Relaxed structures: Fm-3m HoTe(100) on I-4 ZnIn2Te4(100)

4 cells of HoTe(100) on 1 of ZnIn2Te4(100), with [001] along [010]; the film is strained by +1.7% and +1.1% in the plane and −0.1% along its normal. The learned potential PET-MAD placed the film on the substrate, for up to three pairs of terminations. DFT then relaxed up to 6 Å on each side of the interface, with the rest of the substrate held and the rest of the film rigid, and the same atoms of each slab alone.

The interface (16 Ho, 16 In, 48 Te and 8 Zn atoms), relaxed in r2SCAN+rVV10:
88
Lattice="6.1529 0 0 0 12.3832 0 0 0 50.4" pbc="T T F"
Te 4.676 10.902 6.685
Te 1.627 7.568 6.751
In 0.036 9.179 8.256
Zn 2.68 6.663 8.844
In 3.502 11.873 8.899
Te 1.449 4.566 9.833
Te 4.843 1.67 9.963
Te 4.487 7.923 10.194
Te 1.483 10.669 10.29
Zn 0.001 0.03 11.627
In 3.058 3.113 11.623
In 6.142 6.186 11.627
Te 4.524 10.746 12.928
Te 1.766 7.829 13.066
Te 1.31 1.637 13.247
Te 4.705 4.555 13.384
In 3.076 0 14.695
Zn 3.076 6.192 14.695
In 0 9.287 14.695
Te 1.447 4.555 16.005
Te 4.843 1.637 16.142
Te 4.387 7.829 16.324
Te 1.629 10.746 16.461
Zn 0 0 17.771
In 3.076 3.096 17.771
In 0 6.192 17.771
Te 4.524 10.746 19.081
Te 1.766 7.829 19.218
Te 1.31 1.637 19.4
Te 4.705 4.555 19.537
In 3.076 0 20.847
Zn 3.076 6.192 20.847
In 0 9.287 20.847
Te 1.447 4.555 22.158
Te 4.843 1.637 22.295
Te 4.387 7.829 22.477
Te 1.629 10.746 22.614
Zn 0 0 23.924
In 3.076 3.096 23.924
In 0 6.192 23.924
Te 4.524 10.746 25.234
Te 1.766 7.829 25.371
Te 1.31 1.637 25.553
Te 4.705 4.555 25.69
In 2.994 12.283 26.946
In 6.092 9.211 27.007
Zn 3.137 6.232 27.089
Te 4.68 1.696 28.247
Te 1.296 4.719 28.237
Te 4.558 7.764 28.793
Te 1.611 10.672 28.82
Zn 0.195 0.297 29.565
In 2.855 3.111 29.857
In 0.692 6.514 30.454
Te 4.35 4.887 31.386
Te 1.147 1.637 31.543
Ho 2.434 6.476 33.28
Ho 5.454 3.453 33.837
Te 2.319 9.618 33.806
Te 4.99 0.422 33.894
Te 5.489 6.753 34.158
Ho 1.942 0.328 34.294
Te 2.327 3.578 34.288
Ho 5.438 9.882 34.459
Ho 5.44 0.297 36.904
Ho 2.07 9.904 36.894
Te 5.334 3.5 37.147
Ho 5.359 6.656 37.148
Ho 2.246 3.658 37.214
Te 2.267 6.751 37.219
Te 2.337 0.546 37.355
Te 5.18 9.705 37.423
Te 5.326 0.478 40.106
Te 2.249 3.573 40.106
Te 5.326 6.669 40.106
Te 2.249 9.765 40.106
Ho 2.25 0.476 40.541
Ho 5.326 3.572 40.541
Ho 2.25 6.668 40.541
Ho 5.326 9.763 40.541
Ho 5.319 0.481 43.038
Ho 2.243 3.577 43.038
Ho 5.319 6.672 43.038
Ho 2.243 9.768 43.038
Te 2.244 0.481 43.653
Te 5.32 3.576 43.653
Te 2.244 6.672 43.653
Te 5.32 9.768 43.653

The strained slab of Fm-3m HoTe(100) alone (16 Ho and 16 Te atoms), relaxed in r2SCAN+rVV10:
32
Lattice="6.1529 0 0 0 12.3832 0 0 0 23.04" pbc="T T F"
Te 5.332 0.46 6.572
Te 2.255 3.556 6.572
Te 5.332 6.652 6.572
Te 2.255 9.748 6.572
Ho 2.255 0.461 7.274
Ho 5.332 3.556 7.274
Ho 2.255 6.652 7.274
Ho 5.332 9.748 7.274
Ho 5.335 0.459 9.651
Ho 2.258 3.555 9.651
Ho 5.335 6.651 9.651
Ho 2.258 9.746 9.651
Te 2.258 0.459 10.24
Te 5.335 3.555 10.24
Te 2.258 6.651 10.24
Te 5.335 9.747 10.24
Te 5.332 0.464 12.924
Te 2.256 3.56 12.924
Te 5.332 6.656 12.924
Te 2.256 9.752 12.924
Ho 2.256 0.463 13.359
Ho 5.333 3.558 13.359
Ho 2.256 6.654 13.359
Ho 5.333 9.75 13.359
Ho 5.326 0.468 15.856
Ho 2.249 3.563 15.856
Ho 5.326 6.659 15.856
Ho 2.249 9.755 15.856
Te 2.25 0.467 16.471
Te 5.326 3.563 16.471
Te 2.25 6.659 16.471
Te 5.326 9.755 16.471
